Relaxed point defects in TaC8Zr8Sb2Na (P3m1)

Each is one defect in a periodic cell, named by the atoms that it adds and removes. Nearby atoms may have rearranged, and its site needn't be the most stable one. Unless it was free, the lattice is the bulk crystal's, which may come from another functional.

One interstitial He atom (C32HeNa4Sb8Ta4Zr32), relaxed in r2SCAN with the lattice free:
81
Lattice="3.3399 5.7849 0 3.3399 -5.7849 0 0 0 -31.0874" pbc="T T T"
C 3.339 -3.861 -29.88
C 1.669 -0.968 -29.88
C 5.009 -0.968 -29.88
C 3.339 1.924 -29.88
Zr 3.339 -1.932 -28.477
Zr 1.669 0.96 -28.477
Zr 5.009 0.96 -28.477
Zr 3.339 3.853 -28.477
C 3.339 -0.004 -27.146
C 1.669 2.889 -27.146
C 5.009 2.889 -27.146
C 3.339 5.781 -27.146
Zr 3.339 -3.861 -25.786
Zr 1.669 -0.968 -25.786
Zr 5.009 -0.968 -25.786
Zr 3.339 1.924 -25.786
C 3.339 -1.932 -24.413
C 1.669 0.96 -24.413
C 5.009 0.96 -24.413
C 3.339 3.853 -24.413
Zr 3.339 -0.004 -23.11
Zr 1.669 2.888 -23.11
Zr 5.009 2.889 -23.109
Zr 3.339 5.781 -23.11
C 5.009 -0.968 -21.651
C 3.34 -3.861 -21.65
C 1.669 -0.967 -21.65
C 3.338 1.924 -21.65
Zr 3.34 -1.932 -20.459
Zr 1.669 0.96 -20.455
Zr 5.009 0.959 -20.459
Zr 3.338 3.853 -20.459
Sb 5.009 -2.889 -18.131
Sb 3.346 -0.008 -18.131
Sb 6.672 -0.008 -18.131
Sb 5.009 2.888 -18.144
He 1.669 0.96 -15.624
Na 3.247 -3.807 -15.538
Na 1.669 -1.074 -15.538
Na 5.009 -0.968 -15.548
Na 3.431 1.978 -15.538
Sb 5.009 -2.887 -12.984
Sb 3.347 -0.009 -12.984
Sb 6.671 -0.009 -12.984
Sb 5.009 2.888 -12.969
Zr 3.34 -3.861 -10.661
Zr 1.669 -0.967 -10.661
Zr 5.009 -0.968 -10.662
Zr 3.338 1.924 -10.661
C 3.338 -1.933 -9.468
C 1.669 0.96 -9.468
C 5.009 0.961 -9.468
C 3.34 3.852 -9.468
Zr 3.339 -0.004 -8.009
Zr 1.669 2.889 -8.009
Zr 5.009 2.888 -8.009
Zr 3.339 5.781 -8.009
C 3.339 -3.861 -6.705
C 1.669 -0.968 -6.705
C 5.009 -0.968 -6.706
C 3.339 1.924 -6.705
Zr 3.339 -1.932 -5.332
Zr 1.669 0.96 -5.332
Zr 5.009 0.96 -5.332
Zr 3.339 3.853 -5.332
C 3.339 -0.004 -3.972
C 1.669 2.888 -3.972
C 5.009 2.888 -3.973
C 3.339 5.781 -3.972
Zr 3.339 -3.861 -2.641
Zr 1.669 -0.968 -2.641
Zr 5.009 -0.968 -2.641
Zr 3.339 1.924 -2.641
C 3.339 -1.932 -1.238
C 1.669 0.96 -1.238
C 5.009 0.96 -1.238
C 3.339 3.853 -1.238
Ta 3.339 -0.004 -0.016
Ta 1.669 2.888 -0.016
Ta 5.009 2.888 -0.015
Ta 3.339 5.781 -0.016
